Relaxed structures: P213 RuSi(110) on Pnma Ca3AsN(100)

2 cells of RuSi(110) on 1 of Ca3AsN(100), with [1-10] along [001]; the film is strained by +1.0% and +0.8% in the plane and −0.6% along its normal. The learned potential PET-MAD placed the film on the substrate, for up to three pairs of terminations. DFT then relaxed up to 6 Å on each side of the interface, with the rest of the substrate held and the rest of the film rigid, and the same atoms of each slab alone.

The interface (14 As, 42 Ca, 14 N, 56 Ru and 56 Si atoms), relaxed in r2SCAN+rVV10:
182
Lattice="6.6993 0 0 0 9.4959 0 0 0 60.48" pbc="T T F"
Ca 1.332 4.791 7.339
Ca 1.332 9.459 7.338
Ca 3.407 2.374 8.531
N 3.221 4.778 8.495
Ca 3.675 7.122 8.451
N 3.221 9.465 8.494
As 0.198 2.375 8.635
As 0.127 7.126 8.709
Ca 5.29 0.105 9.844
Ca 5.29 4.642 9.845
Ca 1.936 4.881 10.455
Ca 1.935 9.361 10.454
Ca 0.187 2.374 11.82
As 3.398 2.375 11.752
N 6.686 4.754 11.83
Ca 6.471 7.122 11.822
N 6.686 9.49 11.83
As 3.365 7.123 11.946
Ca 4.825 0.17 13.28
Ca 4.825 4.578 13.28
Ca 1.475 4.918 13.679
Ca 1.475 9.326 13.679
As 6.693 2.374 15.066
Ca 3.583 7.122 15.123
N 3.35 0 15.152
Ca 3.116 2.374 15.181
N 3.35 4.748 15.152
As 0.006 7.122 15.238
Ca 5.224 0.17 16.625
Ca 5.224 4.578 16.625
Ca 1.874 4.918 17.024
Ca 1.874 9.326 17.024
As 3.356 2.374 18.411
N 0 0 18.497
Ca 0.234 2.374 18.526
N 0 4.748 18.497
Ca 6.466 7.122 18.468
As 3.343 7.122 18.583
Ca 4.825 0.17 19.97
Ca 4.825 4.578 19.97
Ca 1.475 4.918 20.369
Ca 1.475 9.326 20.369
N 3.35 0 21.842
As 6.693 2.374 21.756
N 3.35 4.748 21.842
Ca 3.583 7.122 21.813
Ca 3.116 2.374 21.871
As 0.006 7.122 21.928
Ca 5.224 0.17 23.315
Ca 5.224 4.578 23.315
Ca 1.874 4.918 23.714
Ca 1.874 9.326 23.714
Ca 0.228 2.371 25.141
As 3.354 2.353 25.141
Ca 6.489 7.117 25.127
N 0.007 0.002 25.158
N 0.003 4.745 25.157
As 3.309 7.109 25.31
Ca 4.909 0.097 26.668
Ca 4.893 4.588 26.66
Ca 1.463 4.88 27.043
Ca 1.48 9.355 27.034
As 6.634 2.426 28.105
As 6.558 7.173 28.173
Ca 3.191 2.34 28.603
Ca 3.556 7.098 28.58
N 3.389 4.677 28.706
N 3.402 9.439 28.713
Ca 5.898 0.226 29.907
Ca 5.888 4.831 29.908
Si 2.971 4.788 30.382
Si 3.001 9.48 30.4
Si 1.573 2.988 31.425
Si 1.545 7.725 31.37
Ru 3.684 1.952 31.56
Ru 3.668 6.716 31.551
Ru 1.234 0.54 32.056
Ru 1.225 5.294 32.058
Ru 6.064 2.964 32.267
Ru 6.064 7.715 32.254
Ru 3.713 4.248 32.82
Ru 3.722 8.999 32.824
Si 5.693 0.715 32.917
Si 5.682 5.471 32.906
Si 2.764 6.295 33.645
Si 2.766 1.544 33.651
Si 1.153 3.998 33.995
Si 1.155 8.742 33.992
Si 5.153 7.951 34.548
Ru 0.429 1.772 34.614
Si 5.152 3.204 34.551
Ru 0.423 6.521 34.608
Ru 4.547 0.677 35.375
Ru 2.894 3.063 35.416
Ru 4.547 5.425 35.374
Ru 2.893 7.808 35.415
Si 2.273 0.817 36.228
Ru 0.329 4.188 36.223
Si 2.273 5.564 36.228
Ru 0.329 8.936 36.223
Si 6.218 1.647 36.808
Si 6.218 6.395 36.808
Si 4.557 4.018 37.301
Si 4.557 8.766 37.301
Ru 3.732 1.814 37.882
Si 1.788 3.202 37.878
Ru 3.732 6.562 37.882
Si 1.788 7.95 37.878
Ru 1.188 0.661 38.679
Ru 6.226 3.032 38.737
Ru 1.188 5.409 38.679
Ru 6.226 7.78 38.737
Si 5.623 0.817 39.531
Ru 3.678 4.188 39.526
Si 5.623 5.564 39.531
Ru 3.678 8.936 39.526
Si 2.868 1.647 40.111
Si 2.868 6.395 40.111
Si 1.208 4.018 40.604
Si 1.208 8.766 40.604
Ru 0.383 1.814 41.185
Si 5.137 3.202 41.181
Ru 0.383 6.562 41.185
Si 5.137 7.95 41.181
Ru 4.538 0.661 41.982
Ru 2.877 3.032 42.04
Ru 4.538 5.409 41.982
Ru 2.877 7.78 42.04
Si 2.273 0.817 42.834
Ru 0.329 4.188 42.829
Si 2.273 5.564 42.834
Ru 0.329 8.936 42.829
Si 6.218 1.647 43.414
Si 6.218 6.395 43.414
Si 4.557 4.018 43.907
Si 4.557 8.766 43.907
Ru 3.732 1.814 44.488
Si 1.788 3.202 44.484
Ru 3.732 6.562 44.488
Si 1.788 7.95 44.484
Ru 1.188 0.661 45.285
Ru 6.226 3.032 45.343
Ru 1.188 5.409 45.285
Ru 6.226 7.78 45.343
Si 5.623 0.817 46.137
Ru 3.678 4.188 46.133
Si 5.623 5.564 46.137
Ru 3.678 8.936 46.133
Si 2.868 1.647 46.718
Si 2.868 6.395 46.718
Si 1.208 4.018 47.21
Si 1.208 8.766 47.21
Ru 0.383 1.814 47.791
Si 5.137 3.202 47.788
Ru 0.383 6.562 47.791
Si 5.137 7.95 47.788
Ru 4.542 0.673 48.558
Ru 2.866 3.044 48.628
Ru 4.542 5.421 48.558
Ru 2.866 7.792 48.628
Si 2.234 0.845 49.441
Ru 0.33 4.17 49.434
Si 2.234 5.593 49.441
Ru 0.33 8.917 49.434
Si 6.261 1.679 50.027
Si 6.261 6.427 50.027
Si 4.47 4.043 50.47
Si 4.47 8.791 50.47
Ru 3.784 1.818 51
Ru 3.784 6.566 51
Si 1.724 3.23 51.281
Si 1.724 7.978 51.281
Ru 1.177 0.793 51.806
Ru 1.177 5.541 51.806
Ru 6.11 3.124 51.93
Ru 6.11 7.872 51.93
Si 5.565 0.77 52.496
Si 5.565 5.518 52.496
Ru 3.557 4.147 52.662
Ru 3.557 8.895 52.662
Si 2.943 1.742 53.186
Si 2.943 6.49 53.186

The strained slab of P213 RuSi(110) alone (56 Ru and 56 Si atoms), relaxed in r2SCAN+rVV10:
112
Lattice="6.6993 0 0 0 9.4959 0 0 0 35.84" pbc="T T F"
Si 4.495 4.098 6.724
Si 4.495 8.845 6.724
Ru 3.817 1.764 7.268
Si 1.832 3.114 7.341
Ru 3.817 6.511 7.268
Si 1.832 7.862 7.341
Ru 1.288 0.694 8.006
Ru 1.288 5.442 8.006
Ru 6.255 3.122 8.125
Ru 6.255 7.869 8.125
Si 5.682 0.81 8.627
Si 5.682 5.558 8.628
Ru 3.672 4.162 8.937
Ru 3.672 8.909 8.937
Si 2.936 1.643 9.438
Si 2.936 6.391 9.438
Si 1.199 3.995 9.878
Si 1.2 8.743 9.878
Ru 0.386 1.767 10.489
Si 5.186 3.187 10.495
Ru 0.386 6.515 10.489
Si 5.186 7.935 10.495
Ru 4.556 0.635 11.32
Ru 4.556 5.383 11.32
Ru 2.878 2.997 11.375
Ru 2.878 7.745 11.375
Si 2.285 0.779 12.14
Ru 0.34 4.15 12.135
Si 2.285 5.527 12.14
Ru 0.34 8.898 12.135
Si 6.229 1.609 12.721
Si 6.229 6.357 12.721
Si 4.569 3.981 13.213
Si 4.569 8.728 13.213
Ru 3.744 1.777 13.794
Si 1.799 3.164 13.791
Ru 3.744 6.524 13.794
Si 1.799 7.912 13.791
Ru 1.2 0.623 14.591
Ru 6.238 2.995 14.649
Ru 1.2 5.371 14.591
Ru 6.238 7.742 14.649
Si 5.635 0.779 15.444
Ru 3.69 4.15 15.438
Si 5.635 5.527 15.444
Ru 3.69 8.898 15.438
Si 2.88 1.609 16.024
Si 2.88 6.357 16.024
Si 1.219 3.981 16.516
Si 1.219 8.728 16.516
Ru 0.394 1.777 17.097
Si 5.149 3.164 17.094
Ru 0.394 6.524 17.097
Si 5.149 7.912 17.094
Ru 4.549 0.623 17.894
Ru 4.549 5.371 17.894
Ru 2.888 2.995 17.953
Ru 2.888 7.742 17.953
Si 2.285 0.779 18.747
Ru 0.34 4.15 18.742
Si 2.285 5.527 18.747
Ru 0.34 8.898 18.742
Si 6.229 1.609 19.327
Si 6.229 6.357 19.327
Si 4.569 3.981 19.819
Si 4.569 8.728 19.819
Ru 3.744 1.777 20.401
Si 1.799 3.164 20.397
Ru 3.744 6.524 20.401
Si 1.799 7.912 20.397
Ru 1.2 0.623 21.197
Ru 1.2 5.371 21.197
Ru 6.238 2.995 21.256
Ru 6.238 7.742 21.256
Si 5.635 0.779 22.05
Ru 3.69 4.15 22.045
Si 5.635 5.527 22.05
Ru 3.69 8.898 22.045
Si 2.88 1.609 22.63
Si 2.88 6.357 22.63
Si 1.219 3.981 23.122
Si 1.219 8.728 23.122
Ru 0.394 1.777 23.704
Si 5.149 3.164 23.7
Ru 0.394 6.524 23.704
Si 5.149 7.912 23.7
Ru 4.553 0.635 24.47
Ru 2.878 3.006 24.54
Ru 4.553 5.383 24.47
Ru 2.878 7.754 24.54
Ru 0.342 4.132 25.346
Ru 0.342 8.88 25.346
Si 2.245 0.807 25.353
Si 2.245 5.555 25.353
Si 6.272 1.641 25.94
Si 6.272 6.389 25.94
Si 4.482 4.006 26.382
Si 4.482 8.754 26.382
Ru 3.795 1.78 26.913
Ru 3.795 6.528 26.913
Si 1.736 3.192 27.194
Si 1.736 7.94 27.194
Ru 1.188 0.756 27.719
Ru 1.188 5.503 27.719
Ru 6.122 3.086 27.842
Ru 6.122 7.834 27.842
Si 5.577 0.732 28.408
Si 5.577 5.48 28.408
Ru 3.569 4.109 28.574
Ru 3.569 8.857 28.574
Si 2.954 1.704 29.099
Si 2.954 6.452 29.099

The interface (14 As, 42 Ca, 14 N, 56 Ru and 56 Si atoms), relaxed in r2SCAN+rVV10:
182
Lattice="6.6993 0 0 0 9.4959 0 0 0 60.48" pbc="T T F"
Ca 5.583 0.003 7.287
Ca 1.184 4.774 7.373
N 3.674 9.48 8.43
Ca 3.209 2.331 8.465
N 3.094 4.74 8.5
Ca 3.469 7.116 8.499
As 0.074 2.322 8.693
As 0.004 7.115 8.719
Ca 5.177 4.609 9.887
Ca 1.653 9.379 10.092
Ca 4.991 0.146 10.296
Ca 1.873 4.861 10.478
As 3.349 2.382 11.788
Ca 6.502 7.112 11.833
Ca 0.226 2.372 11.873
N 6.664 4.745 11.877
As 3.325 7.176 11.908
N 0.008 9.489 11.891
Ca 4.825 0.17 13.321
Ca 4.825 4.578 13.321
Ca 1.475 4.918 13.72
Ca 1.475 9.326 13.72
As 6.693 2.374 15.107
N 3.35 0 15.193
Ca 3.116 2.374 15.222
N 3.35 4.748 15.193
Ca 3.583 7.122 15.163
As 0.006 7.122 15.278
Ca 5.224 0.17 16.666
Ca 5.224 4.578 16.666
Ca 1.874 4.918 17.065
Ca 1.874 9.326 17.065
N 0 0 18.538
As 3.356 2.374 18.452
N 0 4.748 18.538
Ca 6.466 7.122 18.509
Ca 0.234 2.374 18.567
As 3.343 7.122 18.624
Ca 4.825 0.17 20.011
Ca 4.825 4.578 20.011
Ca 1.475 4.918 20.41
Ca 1.475 9.326 20.41
As 6.693 2.374 21.797
N 3.35 0 21.883
Ca 3.116 2.374 21.912
N 3.35 4.748 21.883
Ca 3.583 7.122 21.854
As 0.006 7.122 21.969
Ca 5.224 0.17 23.356
Ca 5.224 4.578 23.356
Ca 1.874 4.918 23.755
Ca 1.874 9.326 23.755
N 0.005 0.003 25.198
Ca 0.227 2.377 25.184
As 3.356 2.394 25.181
N 0.009 4.746 25.199
Ca 6.491 7.126 25.171
As 3.31 7.134 25.35
Ca 4.896 0.158 26.705
Ca 4.912 4.652 26.713
Ca 1.484 4.887 27.077
Ca 1.467 9.366 27.086
As 6.635 2.322 28.148
As 6.56 7.071 28.215
Ca 3.557 7.145 28.629
Ca 3.198 2.407 28.654
N 3.393 0.07 28.751
N 3.407 4.804 28.758
Ca 5.908 4.524 29.954
Ca 5.899 9.412 29.955
Si 3.007 4.759 30.446
Si 2.979 9.454 30.429
Si 1.562 6.518 31.419
Si 1.587 1.759 31.47
Ru 3.7 2.797 31.612
Ru 3.689 7.531 31.605
Ru 1.243 4.204 32.099
Ru 1.236 8.945 32.102
Ru 6.079 1.781 32.316
Ru 6.077 6.527 32.303
Ru 3.722 0.502 32.86
Ru 3.729 5.247 32.862
Si 5.702 4.032 32.965
Si 5.693 8.774 32.954
Si 2.776 3.207 33.7
Si 2.773 7.953 33.695
Si 1.167 0.75 34.038
Si 1.168 5.501 34.034
Si 5.163 1.545 34.598
Si 5.162 6.293 34.595
Ru 0.444 2.977 34.66
Ru 0.436 7.722 34.653
Ru 4.562 4.071 35.415
Ru 4.562 8.818 35.413
Ru 2.905 1.683 35.46
Ru 2.903 6.433 35.459
Ru 0.343 0.56 36.267
Si 2.288 3.931 36.272
Ru 0.343 5.308 36.267
Si 2.288 8.679 36.272
Si 6.232 3.1 36.852
Si 6.232 7.848 36.852
Si 4.572 0.729 37.344
Si 4.572 5.477 37.344
Si 1.802 1.545 37.922
Ru 3.747 2.933 37.926
Si 1.802 6.293 37.922
Ru 3.747 7.681 37.926
Ru 1.202 4.087 38.723
Ru 1.202 8.835 38.723
Ru 6.241 1.715 38.781
Ru 6.241 6.463 38.781
Ru 3.693 0.56 39.57
Si 5.638 3.931 39.575
Ru 3.693 5.308 39.57
Si 5.638 8.679 39.575
Si 2.882 3.1 40.155
Si 2.882 7.848 40.155
Si 1.222 0.729 40.648
Si 1.222 5.477 40.648
Si 5.152 1.545 41.225
Ru 0.397 2.933 41.229
Si 5.152 6.293 41.225
Ru 0.397 7.681 41.229
Ru 4.552 4.087 42.026
Ru 4.552 8.835 42.026
Ru 2.891 1.715 42.084
Ru 2.891 6.463 42.084
Ru 0.343 0.56 42.873
Si 2.288 3.931 42.878
Ru 0.343 5.308 42.873
Si 2.288 8.679 42.878
Si 6.232 3.1 43.458
Si 6.232 7.848 43.458
Si 4.572 0.729 43.951
Si 4.572 5.477 43.951
Si 1.802 1.545 44.528
Ru 3.747 2.933 44.532
Si 1.802 6.293 44.528
Ru 3.747 7.681 44.532
Ru 1.202 4.087 45.329
Ru 1.202 8.835 45.329
Ru 6.241 1.715 45.387
Ru 6.241 6.463 45.387
Ru 3.693 0.56 46.176
Si 5.638 3.931 46.181
Ru 3.693 5.308 46.176
Si 5.638 8.679 46.181
Si 2.882 3.1 46.761
Si 2.882 7.848 46.761
Si 1.222 0.729 47.254
Si 1.222 5.477 47.254
Si 5.152 1.545 47.832
Ru 0.397 2.933 47.835
Si 5.152 6.293 47.832
Ru 0.397 7.681 47.835
Ru 4.556 4.074 48.602
Ru 4.556 8.822 48.602
Ru 2.88 1.704 48.672
Ru 2.88 6.452 48.672
Ru 0.345 0.578 49.478
Si 2.248 3.903 49.484
Ru 0.345 5.326 49.478
Si 2.248 8.651 49.484
Si 6.275 3.068 50.071
Si 6.275 7.816 50.071
Si 4.485 0.704 50.514
Si 4.485 5.452 50.514
Ru 3.798 2.929 51.044
Ru 3.798 7.677 51.044
Si 1.739 1.518 51.325
Si 1.739 6.266 51.325
Ru 1.191 3.954 51.85
Ru 1.191 8.702 51.85
Ru 6.124 1.624 51.974
Ru 6.124 6.372 51.974
Si 5.58 3.978 52.54
Si 5.58 8.726 52.54
Ru 3.572 0.601 52.706
Ru 3.572 5.349 52.706
Si 2.957 3.006 53.23
Si 2.957 7.753 53.23
